Relaxed structures: P-3m1 MgCl2(0001) on R-3m LaCuO2(01-12)

10 cells of MgCl2(0001) on 5 of LaCuO2(01-12), with [14-50] along [4-3-11]; the film is strained by +2.8% and −0.3% in the plane and −0.7% along its normal. The learned potential PET-MAD placed the film on the substrate, for up to three pairs of terminations. DFT then relaxed up to 6 Å on each side of the interface, with the rest of the substrate held and the rest of the film rigid, and the same atoms of each slab alone.

The interface (80 Cl, 30 Cu, 30 La, 40 Mg and 60 O atoms), relaxed in r2SCAN+rVV10:
240
Lattice="-7.6638 6.0539 0 -3.8319 -12.1079 0 0 0 53.76" pbc="T T F"
O -7.66 -7.459 7.356
O -3.828 -7.459 7.356
O -7.66 -1.405 7.356
O -3.828 -1.405 7.356
O -7.66 4.649 7.356
La -9.576 -6.258 7.84
La -5.744 -6.258 7.84
La -9.576 -0.204 7.84
La -5.744 -0.205 7.84
La -1.912 -0.205 7.84
Cu -3.825 -9.144 7.931
Cu -7.657 -3.09 7.931
Cu -3.825 -3.09 7.931
Cu -7.657 2.964 7.931
Cu -3.825 2.964 7.931
O -3.827 -10.866 8.435
O -7.659 -4.812 8.435
O -3.827 -4.812 8.435
O -7.659 1.242 8.435
O -3.827 1.242 8.435
O -9.575 -6.251 10.19
O -5.743 -6.251 10.19
O -9.575 -0.197 10.19
O -5.743 -0.197 10.19
O -1.911 -0.198 10.19
La -3.831 -10.926 10.833
La -7.663 -4.872 10.833
La -3.831 -4.872 10.833
La -7.663 1.182 10.833
La -3.831 1.182 10.833
Cu -5.744 -7.923 10.859
Cu -9.576 -1.869 10.859
Cu -5.744 -1.869 10.859
Cu -1.912 -1.869 10.859
Cu -5.744 4.185 10.859
O -5.747 -9.6 11.504
O -9.579 -3.546 11.504
O -5.747 -3.546 11.504
O -1.915 -3.546 11.504
O -5.747 2.508 11.504
O -3.832 -11.044 13.267
O -7.664 -4.99 13.267
O -3.832 -4.99 13.267
O -7.664 1.064 13.267
O -3.832 1.064 13.267
La -5.748 -9.692 13.925
Cu -7.664 -6.665 13.925
Cu -3.832 -6.665 13.925
La -9.58 -3.638 13.925
La -5.748 -3.638 13.925
La -1.916 -3.638 13.925
Cu -7.664 -0.611 13.925
Cu -3.832 -0.611 13.925
La -5.748 2.416 13.925
Cu -7.664 5.443 13.925
O -7.664 -8.34 14.582
O -3.832 -8.34 14.582
O -7.664 -2.286 14.582
O -3.832 -2.286 14.582
O -7.664 3.768 14.582
O -5.748 -9.832 16.356
O -9.58 -3.778 16.356
O -5.748 -3.777 16.356
O -1.916 -3.777 16.356
O -5.748 2.276 16.356
La -7.664 -8.479 17.014
La -3.832 -8.479 17.014
Cu -9.58 -5.452 17.014
Cu -5.748 -5.452 17.014
Cu -1.916 -5.452 17.014
La -7.664 -2.425 17.014
La -3.832 -2.425 17.014
Cu -5.748 0.602 17.014
Cu -1.916 0.602 17.014
La -7.664 3.628 17.014
O -9.58 -7.127 17.672
O -5.748 -7.127 17.672
O -9.58 -1.073 17.672
O -5.748 -1.073 17.672
O -1.916 -1.073 17.672
O -3.84 -8.61 19.448
O -7.664 -2.567 19.445
O -3.825 -2.558 19.448
O -7.664 -8.61 19.452
O -7.668 3.501 19.451
Cu -3.834 -10.27 20.116
La -9.583 -7.28 20.116
La -5.752 -7.264 20.108
Cu -7.672 -4.223 20.121
Cu -3.824 -4.22 20.112
La -9.581 -1.23 20.106
La -5.748 -1.228 20.104
La -1.917 -1.213 20.112
Cu -7.668 1.832 20.097
Cu -3.835 1.835 20.118
O -7.664 0.155 20.734
O -3.829 -11.941 20.77
O -7.676 -5.893 20.779
O -3.826 -5.894 20.761
O -3.84 0.16 20.767
O -9.592 -7.374 22.545
O -5.752 -7.367 22.524
O -9.577 -1.334 22.529
O -5.754 -1.332 22.527
O -1.913 -1.313 22.539
Cu -5.769 -9.084 23.014
Cu -9.572 -3.047 23.039
Cu -5.742 -3.047 23.032
Cu -1.914 -3.031 23.029
La -3.839 -11.966 23.115
La -7.669 -5.937 23.125
La -3.824 -5.939 23.109
La -7.664 0.124 23.091
La -3.847 0.111 23.118
Cu -5.76 3.019 23.056
O -5.733 -4.735 23.595
O -1.902 -4.716 23.591
O -5.764 1.332 23.627
O -1.949 1.342 23.576
O -9.58 -4.718 23.656
Cl -3.774 -1.55 26.342
Cl -5.675 -7.617 26.414
Cl -9.099 -6.454 26.429
Cl -3.054 -5.25 26.434
Cl -9.906 -2.768 26.442
Cl -7.243 -0.391 26.375
Cl -4.462 2.057 26.424
Cl -7.959 3.291 26.36
Cl -6.482 -3.993 26.472
Cl -1.017 0.805 26.467
Mg -2.352 -3.194 27.676
Mg -6.559 1.664 27.67
Mg -4.26 -9.245 27.779
Mg -7.705 -8.056 27.794
Mg -5.075 -5.604 27.809
Mg -8.503 -4.389 27.783
Mg -5.82 -1.994 27.759
Mg -9.289 -0.781 27.803
Mg -3.113 0.44 27.773
Mg -7.326 5.255 27.816
Cl -6.293 -9.663 29.142
Cl -4.38 -3.563 29.1
Cl -7.863 -2.356 29.147
Cl -1.747 -1.21 29.109
Cl -5.192 0.032 29.078
Cl -8.609 1.264 29.059
Cl -5.938 3.633 29.124
Cl -3.667 -7.228 29.163
Cl -7.105 -6.032 29.157
Cl -10.518 -4.821 29.151
Cl -5.732 -7.627 32.206
Cl -9.181 -6.417 32.206
Cl -3.05 -5.206 32.206
Cl -6.498 -3.995 32.206
Cl -9.947 -2.784 32.206
Cl -3.816 -1.573 32.206
Cl -7.265 -0.363 32.206
Cl -1.134 0.848 32.206
Cl -4.583 2.059 32.206
Cl -8.031 3.27 32.206
Mg -4.33 -9.242 33.556
Mg -7.778 -8.031 33.556
Mg -5.096 -5.609 33.556
Mg -8.545 -4.399 33.556
Mg -2.414 -3.188 33.556
Mg -5.862 -1.977 33.556
Mg -9.311 -0.766 33.556
Mg -3.18 0.445 33.556
Mg -6.629 1.655 33.556
Mg -7.395 5.288 33.556
Cl -6.377 -9.646 34.906
Cl -3.694 -7.225 34.906
Cl -7.143 -6.014 34.906
Cl -10.592 -4.803 34.906
Cl -4.461 -3.592 34.906
Cl -7.909 -2.382 34.906
Cl -1.778 -1.171 34.906
Cl -5.227 0.04 34.906
Cl -8.676 1.251 34.906
Cl -5.994 3.672 34.906
Cl -5.732 -7.627 38.013
Cl -9.181 -6.417 38.013
Cl -3.05 -5.206 38.013
Cl -6.498 -3.995 38.013
Cl -9.947 -2.784 38.013
Cl -3.816 -1.573 38.013
Cl -7.265 -0.363 38.013
Cl -1.134 0.848 38.013
Cl -4.583 2.059 38.013
Cl -8.031 3.27 38.013
Mg -4.33 -9.242 39.363
Mg -7.778 -8.031 39.363
Mg -5.096 -5.609 39.363
Mg -8.545 -4.399 39.363
Mg -2.414 -3.188 39.363
Mg -5.862 -1.977 39.363
Mg -9.311 -0.766 39.363
Mg -3.18 0.445 39.363
Mg -6.629 1.655 39.363
Mg -7.395 5.288 39.363
Cl -6.377 -9.646 40.712
Cl -3.694 -7.225 40.712
Cl -7.143 -6.014 40.712
Cl -10.592 -4.803 40.712
Cl -4.461 -3.592 40.712
Cl -7.909 -2.382 40.712
Cl -1.778 -1.171 40.712
Cl -5.227 0.04 40.712
Cl -8.676 1.251 40.712
Cl -5.994 3.672 40.712
Cl -5.772 -7.621 43.799
Cl -9.221 -6.41 43.799
Cl -3.09 -5.2 43.799
Cl -6.539 -3.989 43.799
Cl -9.987 -2.778 43.799
Cl -3.856 -1.567 43.799
Cl -7.305 -0.356 43.799
Cl -1.174 0.854 43.799
Cl -4.623 2.065 43.799
Cl -8.071 3.276 43.799
Mg -4.37 -9.235 45.147
Mg -7.819 -8.024 45.147
Mg -5.137 -5.602 45.147
Mg -8.586 -4.391 45.147
Mg -2.455 -3.181 45.147
Mg -5.903 -1.97 45.147
Mg -9.352 -0.759 45.147
Mg -3.221 0.452 45.147
Mg -6.67 1.662 45.147
Mg -7.436 5.295 45.147
Cl -6.415 -9.638 46.509
Cl -3.732 -7.216 46.509
Cl -7.181 -6.005 46.509
Cl -10.63 -4.795 46.509
Cl -4.499 -3.584 46.509
Cl -7.948 -2.373 46.509
Cl -1.816 -1.162 46.509
Cl -5.265 0.049 46.509
Cl -8.714 1.259 46.509
Cl -6.032 3.681 46.509

The strained slab of P-3m1 MgCl2(0001) alone (80 Cl and 40 Mg atoms), relaxed in r2SCAN+rVV10:
120
Lattice="-7.6638 6.0539 0 -3.8319 -12.1079 0 0 0 33.6" pbc="T T F"
Cl -5.687 -7.635 6.756
Cl -9.132 -6.427 6.757
Cl -3.003 -5.216 6.757
Cl -6.452 -4.003 6.756
Cl -9.898 -2.793 6.757
Cl -3.769 -1.582 6.758
Cl -7.221 -0.372 6.756
Cl -1.088 0.837 6.756
Cl -4.536 2.05 6.756
Cl -7.985 3.258 6.758
Mg -4.285 -9.247 8.116
Mg -7.733 -8.04 8.117
Mg -5.052 -5.616 8.116
Mg -8.499 -4.407 8.117
Mg -2.37 -3.196 8.117
Mg -5.817 -1.983 8.116
Mg -9.266 -0.773 8.117
Mg -3.136 0.437 8.116
Mg -6.584 1.646 8.117
Mg -7.35 5.28 8.115
Cl -6.332 -9.656 9.462
Cl -3.649 -7.231 9.464
Cl -7.097 -6.023 9.465
Cl -10.548 -4.811 9.463
Cl -4.417 -3.6 9.466
Cl -7.863 -2.389 9.464
Cl -1.73 -1.179 9.465
Cl -5.181 0.032 9.467
Cl -8.631 1.245 9.466
Cl -5.949 3.662 9.463
Cl -5.731 -7.632 12.542
Cl -9.18 -6.421 12.542
Cl -3.048 -5.21 12.542
Cl -6.497 -4 12.542
Cl -9.946 -2.789 12.542
Cl -3.815 -1.578 12.542
Cl -7.264 -0.367 12.542
Cl -1.133 0.844 12.542
Cl -4.581 2.054 12.542
Cl -8.03 3.265 12.542
Mg -4.328 -9.246 13.892
Mg -7.777 -8.036 13.892
Mg -5.095 -5.614 13.892
Mg -8.543 -4.403 13.892
Mg -2.412 -3.192 13.892
Mg -5.861 -1.982 13.892
Mg -9.31 -0.771 13.892
Mg -3.179 0.44 13.892
Mg -6.627 1.651 13.892
Mg -7.394 5.283 13.892
Cl -6.375 -9.651 15.241
Cl -3.693 -7.229 15.241
Cl -7.142 -6.019 15.241
Cl -10.591 -4.808 15.241
Cl -4.459 -3.597 15.241
Cl -7.908 -2.386 15.241
Cl -1.777 -1.175 15.241
Cl -5.226 0.035 15.241
Cl -8.675 1.246 15.241
Cl -5.992 3.668 15.241
Cl -5.731 -7.632 18.348
Cl -9.18 -6.421 18.348
Cl -3.048 -5.21 18.348
Cl -6.497 -4 18.348
Cl -9.946 -2.789 18.348
Cl -3.815 -1.578 18.348
Cl -7.264 -0.367 18.348
Cl -1.133 0.844 18.348
Cl -4.581 2.054 18.348
Cl -8.03 3.265 18.348
Mg -4.328 -9.246 19.698
Mg -7.777 -8.036 19.698
Mg -5.095 -5.614 19.698
Mg -8.543 -4.403 19.698
Mg -2.412 -3.192 19.698
Mg -5.861 -1.982 19.698
Mg -9.31 -0.771 19.698
Mg -3.179 0.44 19.698
Mg -6.627 1.651 19.698
Mg -7.394 5.283 19.698
Cl -6.375 -9.651 21.048
Cl -3.693 -7.229 21.048
Cl -7.142 -6.019 21.048
Cl -10.591 -4.808 21.048
Cl -4.459 -3.597 21.048
Cl -7.908 -2.386 21.048
Cl -1.777 -1.175 21.048
Cl -5.226 0.035 21.048
Cl -8.675 1.246 21.048
Cl -5.992 3.668 21.048
Cl -5.771 -7.626 24.134
Cl -9.22 -6.415 24.134
Cl -3.089 -5.204 24.134
Cl -6.537 -3.993 24.134
Cl -9.986 -2.783 24.134
Cl -3.855 -1.572 24.134
Cl -7.304 -0.361 24.134
Cl -1.173 0.85 24.134
Cl -4.621 2.061 24.134
Cl -8.07 3.271 24.134
Mg -4.369 -9.239 25.483
Mg -7.818 -8.028 25.483
Mg -5.136 -5.607 25.483
Mg -8.584 -4.396 25.483
Mg -2.453 -3.185 25.483
Mg -5.902 -1.974 25.483
Mg -9.351 -0.764 25.483
Mg -3.22 0.447 25.483
Mg -6.668 1.658 25.483
Mg -7.435 5.29 25.483
Cl -6.413 -9.642 26.844
Cl -3.731 -7.221 26.844
Cl -7.18 -6.01 26.844
Cl -10.629 -4.799 26.844
Cl -4.498 -3.588 26.844
Cl -7.946 -2.378 26.844
Cl -1.815 -1.167 26.844
Cl -5.264 0.044 26.844
Cl -8.713 1.255 26.844
Cl -6.03 3.676 26.844
